Relaxed structures from a DFT study of CHCHO adsorbed on Mo(321)

They can include metastable forms and reference structures, such as a clean host or a free molecule. Learned potentials proposed many of the starting structures, and made any amorphous part.

A slab (C2H2Mo66O), relaxed in rev-vdW-DF2 with the first 30 atoms held:
71
Lattice="9.9571 0 0 -1.9914 11.1768 0 0 0 25" pbc="T T F"
Mo 0 0 6
Mo 7.966 1.863 6
Mo 5.974 3.726 6
Mo 3.983 5.588 6
Mo 1.991 7.451 6
Mo 0 9.314 6
Mo 2.987 0.532 6.841
Mo 0.996 2.395 6.841
Mo 8.961 4.258 6.841
Mo 6.97 6.121 6.841
Mo 4.978 7.983 6.841
Mo 2.987 9.846 6.841
Mo 5.974 1.065 7.683
Mo 3.983 2.927 7.683
Mo 1.991 4.79 7.683
Mo 0 6.653 7.683
Mo 7.966 8.516 7.683
Mo 5.974 10.379 7.683
Mo 8.961 1.597 8.525
Mo 6.97 3.46 8.525
Mo 4.978 5.322 8.525
Mo 2.987 7.185 8.525
Mo 0.996 9.048 8.525
Mo -0.996 10.911 8.525
Mo 3.983 0.266 9.366
Mo 1.991 2.129 9.366
Mo 0 3.992 9.366
Mo 7.966 5.854 9.366
Mo 5.974 7.717 9.366
Mo 3.983 9.58 9.366
Mo 6.989 0.789 10.204
Mo 5.001 2.663 10.224
Mo 3.014 4.52 10.211
Mo 1.013 6.384 10.208
Mo -0.973 8.244 10.21
Mo 6.974 10.112 10.223
Mo 0.038 1.309 11.073
Mo 8.006 3.153 11.078
Mo 6.017 5.03 11.069
Mo 4.029 6.897 11.071
Mo 2.035 8.763 11.067
Mo 0.033 10.627 11.069
Mo 4.998 0.003 11.877
Mo 3.027 1.851 11.893
Mo 1.04 3.701 11.909
Mo -0.954 5.572 11.901
Mo 7.003 7.413 11.893
Mo 4.997 9.299 11.928
Mo 2.026 6.108 12.749
Mo 7.985 9.767 12.743
Mo 7.971 0.53 12.824
Mo 5.981 2.384 12.751
Mo 4 4.252 12.783
Mo 0.024 7.974 12.771
Mo 0.951 1.04 13.529
Mo 6.952 4.81 13.487
Mo 4.957 6.678 13.494
Mo 2.95 8.536 13.474
Mo 0.975 10.394 13.475
Mo 8.987 3.006 13.554
Mo 3.962 1.566 14.214
Mo 2 3.466 14.215
Mo 0.007 5.334 14.224
Mo 7.942 7.158 14.233
Mo 6.025 9.017 14.256
Mo 3.914 10.912 14.307
C 9.044 1.142 14.707
C 7.784 0.649 15.218
H -0.035 0.638 15.263
O 5.562 10.515 15.691
H 7.16 1.387 15.758

A slab (C2H2Mo66O), relaxed in rev-vdW-DF2 with the first 30 atoms held:
71
Lattice="9.9571 0 0 -1.9914 11.1768 0 0 0 25" pbc="T T F"
Mo 0 0 6
Mo 7.966 1.863 6
Mo 5.974 3.726 6
Mo 3.983 5.588 6
Mo 1.991 7.451 6
Mo 0 9.314 6
Mo 2.987 0.532 6.841
Mo 0.996 2.395 6.841
Mo 8.961 4.258 6.841
Mo 6.97 6.121 6.841
Mo 4.978 7.983 6.841
Mo 2.987 9.846 6.841
Mo 5.974 1.065 7.683
Mo 3.983 2.927 7.683
Mo 1.991 4.79 7.683
Mo 0 6.653 7.683
Mo 7.966 8.516 7.683
Mo 5.974 10.379 7.683
Mo 8.961 1.597 8.525
Mo 6.97 3.46 8.525
Mo 4.978 5.322 8.525
Mo 2.987 7.185 8.525
Mo 0.996 9.048 8.525
Mo -0.996 10.911 8.525
Mo 3.983 0.266 9.366
Mo 1.991 2.129 9.366
Mo 0 3.992 9.366
Mo 7.966 5.854 9.366
Mo 5.974 7.717 9.366
Mo 3.983 9.58 9.366
Mo 6.989 0.782 10.222
Mo 5.002 2.66 10.214
Mo 3.012 4.525 10.214
Mo 1.018 6.386 10.223
Mo -0.98 8.244 10.217
Mo 6.987 10.102 10.219
Mo 2.013 8.772 11.022
Mo 0.041 1.306 11.068
Mo 8.002 3.162 11.067
Mo 6.01 5.04 11.077
Mo 4.019 6.909 11.085
Mo 0.036 10.621 11.066
Mo 3.034 1.858 11.9
Mo 1.038 3.703 11.896
Mo -0.958 5.56 11.907
Mo 7.01 7.419 11.899
Mo 5.008 9.29 11.931
Mo 2.998 11.167 11.878
Mo 2.008 6.105 12.742
Mo 7.968 0.499 12.777
Mo 6.005 2.365 12.776
Mo 4.015 4.269 12.78
Mo 0.039 7.975 12.756
Mo 8.011 9.832 12.778
Mo 0.964 1.106 13.482
Mo 8.93 2.926 13.48
Mo 6.962 4.811 13.489
Mo 2.937 8.56 13.507
Mo 0.991 10.432 13.47
Mo 4.98 6.688 13.605
Mo 3.997 1.576 14.232
Mo 1.96 3.443 14.212
Mo -0.005 5.279 14.209
Mo 7.967 7.175 14.226
Mo 6.052 8.994 14.25
Mo 3.958 10.942 14.315
C 3.909 7.538 15.292
H 3.284 6.769 15.774
O 4.788 9.76 15.827
C 3.764 8.81 15.878
H 3.038 9.018 16.673

A slab (C2H2Mo66O), relaxed in rev-vdW-DF2 with the first 30 atoms held:
71
Lattice="9.9571 0 0 -1.9914 11.1768 0 0 0 25" pbc="T T F"
Mo 0 0 6
Mo 7.966 1.863 6
Mo 5.974 3.726 6
Mo 3.983 5.588 6
Mo 1.991 7.451 6
Mo 0 9.314 6
Mo 2.987 0.532 6.841
Mo 0.996 2.395 6.841
Mo 8.961 4.258 6.841
Mo 6.97 6.121 6.841
Mo 4.978 7.983 6.841
Mo 2.987 9.846 6.841
Mo 5.974 1.065 7.683
Mo 3.983 2.927 7.683
Mo 1.991 4.79 7.683
Mo 0 6.653 7.683
Mo 7.966 8.516 7.683
Mo 5.974 10.379 7.683
Mo 8.961 1.597 8.525
Mo 6.97 3.46 8.525
Mo 4.978 5.322 8.525
Mo 2.987 7.185 8.525
Mo 0.996 9.048 8.525
Mo -0.996 10.911 8.525
Mo 3.983 0.266 9.366
Mo 1.991 2.129 9.366
Mo 0 3.992 9.366
Mo 7.966 5.854 9.366
Mo 5.974 7.717 9.366
Mo 3.983 9.58 9.366
Mo 6.992 0.798 10.224
Mo 4.994 2.655 10.217
Mo 3.004 4.514 10.219
Mo 1.014 6.371 10.222
Mo -0.973 8.248 10.214
Mo 6.995 10.114 10.214
Mo 7.986 3.184 11.021
Mo 0.037 1.32 11.085
Mo 6.011 5.033 11.066
Mo 4.024 6.894 11.069
Mo 2.028 8.75 11.067
Mo 0.036 10.628 11.077
Mo 3.027 1.83 11.899
Mo 1.025 3.701 11.931
Mo -0.985 5.579 11.879
Mo 7.016 7.446 11.9
Mo 5.02 9.291 11.896
Mo 3.025 11.147 11.907
Mo 7.982 0.515 12.742
Mo 6.013 2.386 12.756
Mo 4.028 4.243 12.778
Mo 1.993 6.087 12.779
Mo 0.03 7.953 12.776
Mo 7.997 9.857 12.781
Mo 8.909 2.971 13.504
Mo 6.965 4.843 13.471
Mo 4.947 6.694 13.482
Mo 2.956 8.514 13.48
Mo 0.987 10.399 13.49
Mo 0.996 1.097 13.604
Mo 3.984 1.585 14.226
Mo 2.069 3.404 14.249
Mo 7.98 7.163 14.233
Mo 5.942 9.031 14.213
Mo 3.977 10.866 14.21
Mo -0.026 5.35 14.316
C -0.086 1.94 15.287
H 9.241 1.172 15.765
O 0.797 4.159 15.828
C -0.228 3.21 15.877
H 9.003 3.417 16.671

A slab (C2H2Mo66O), relaxed in rev-vdW-DF2 with the first 30 atoms held:
71
Lattice="9.9571 0 0 -1.9914 11.1768 0 0 0 25" pbc="T T F"
Mo 0 0 6
Mo 7.966 1.863 6
Mo 5.974 3.726 6
Mo 3.983 5.588 6
Mo 1.991 7.451 6
Mo 0 9.314 6
Mo 2.987 0.532 6.841
Mo 0.996 2.395 6.841
Mo 8.961 4.258 6.841
Mo 6.97 6.121 6.841
Mo 4.978 7.983 6.841
Mo 2.987 9.846 6.841
Mo 5.974 1.065 7.683
Mo 3.983 2.927 7.683
Mo 1.991 4.79 7.683
Mo 0 6.653 7.683
Mo 7.966 8.516 7.683
Mo 5.974 10.379 7.683
Mo 8.961 1.597 8.525
Mo 6.97 3.46 8.525
Mo 4.978 5.322 8.525
Mo 2.987 7.185 8.525
Mo 0.996 9.048 8.525
Mo -0.996 10.911 8.525
Mo 3.983 0.266 9.366
Mo 1.991 2.129 9.366
Mo 0 3.992 9.366
Mo 7.966 5.854 9.366
Mo 5.974 7.717 9.366
Mo 3.983 9.58 9.366
Mo 6.986 0.797 10.214
Mo 4.998 2.658 10.212
Mo 3.007 4.522 10.213
Mo 1.018 6.386 10.21
Mo -0.989 8.254 10.238
Mo 6.991 10.104 10.2
Mo 0.033 1.297 11.075
Mo 8.002 3.169 11.06
Mo 6.015 5.035 11.065
Mo 4.026 6.898 11.07
Mo 2.021 8.771 11.077
Mo 0.041 10.613 11.073
Mo 5.023 0.003 11.891
Mo 3.02 1.837 11.906
Mo 1.036 3.717 11.899
Mo -0.958 5.546 11.884
Mo 6.992 7.451 11.934
Mo 4.994 9.324 11.872
Mo 7.974 0.513 12.761
Mo 5.988 2.398 12.773
Mo 4 4.246 12.76
Mo 2.02 6.116 12.777
Mo 0.034 7.902 12.792
Mo 7.975 9.858 12.873
Mo 0.961 1.183 13.475
Mo 8.914 2.962 13.493
Mo 6.937 4.789 13.493
Mo 4.98 6.673 13.468
Mo 3.015 8.552 13.463
Mo 0.946 10.406 13.539
Mo 3.94 1.573 14.215
Mo 1.987 3.464 14.23
Mo -0.035 5.268 14.236
Mo 3.977 10.878 14.232
Mo 8.019 7.101 14.264
Mo 5.916 9.13 14.324
C -0.627 9.166 14.532
H 0.273 9.432 15.208
C 8.067 9.556 15.207
O 7.292 8.473 15.732
H 8.101 10.404 15.907

A slab (C2H2Mo66O), relaxed in rev-vdW-DF2 with the first 30 atoms held:
71
Lattice="9.9571 0 0 -1.9914 11.1768 0 0 0 25" pbc="T T F"
Mo 0 0 6
Mo 7.966 1.863 6
Mo 5.974 3.726 6
Mo 3.983 5.588 6
Mo 1.991 7.451 6
Mo 0 9.314 6
Mo 2.987 0.532 6.841
Mo 0.996 2.395 6.841
Mo 8.961 4.258 6.841
Mo 6.97 6.121 6.841
Mo 4.978 7.983 6.841
Mo 2.987 9.846 6.841
Mo 5.974 1.065 7.683
Mo 3.983 2.927 7.683
Mo 1.991 4.79 7.683
Mo 0 6.653 7.683
Mo 7.966 8.516 7.683
Mo 5.974 10.379 7.683
Mo 8.961 1.597 8.525
Mo 6.97 3.46 8.525
Mo 4.978 5.322 8.525
Mo 2.987 7.185 8.525
Mo 0.996 9.048 8.525
Mo -0.996 10.911 8.525
Mo 3.983 0.266 9.366
Mo 1.991 2.129 9.366
Mo 0 3.992 9.366
Mo 7.966 5.854 9.366
Mo 5.974 7.717 9.366
Mo 3.983 9.58 9.366
Mo 6.989 0.789 10.22
Mo 5 2.655 10.213
Mo 3.009 4.519 10.217
Mo 1.019 6.391 10.224
Mo -0.981 8.241 10.212
Mo 6.989 10.102 10.217
Mo 2.007 8.771 11.031
Mo 0.042 1.308 11.067
Mo 8.002 3.167 11.066
Mo 6.011 5.035 11.065
Mo 4.017 6.905 11.081
Mo 0.036 10.615 11.071
Mo 3.026 1.841 11.904
Mo 1.029 3.708 11.898
Mo -0.966 5.569 11.908
Mo 7.003 7.449 11.92
Mo 4.998 9.31 11.911
Mo 3.001 11.16 11.888
Mo 7.988 0.499 12.763
Mo 6.004 2.365 12.773
Mo 3.999 4.241 12.771
Mo 2.01 6.114 12.753
Mo 0.038 7.98 12.779
Mo 8.021 9.854 12.772
Mo 0.97 1.106 13.479
Mo 8.928 2.929 13.477
Mo 6.948 4.817 13.483
Mo 4.973 6.62 13.488
Mo 2.982 8.547 13.537
Mo 1.019 10.393 13.487
Mo 3.998 1.561 14.239
Mo 1.949 3.445 14.212
Mo -0.022 5.292 14.207
Mo 7.936 7.189 14.238
Mo 5.954 9.003 14.295
Mo 3.943 11.004 14.325
C 4.153 7.845 15.275
H 4.18 6.791 15.657
O 4.812 10.042 15.96
C 4.747 8.712 16.216
H 5.124 8.407 17.2
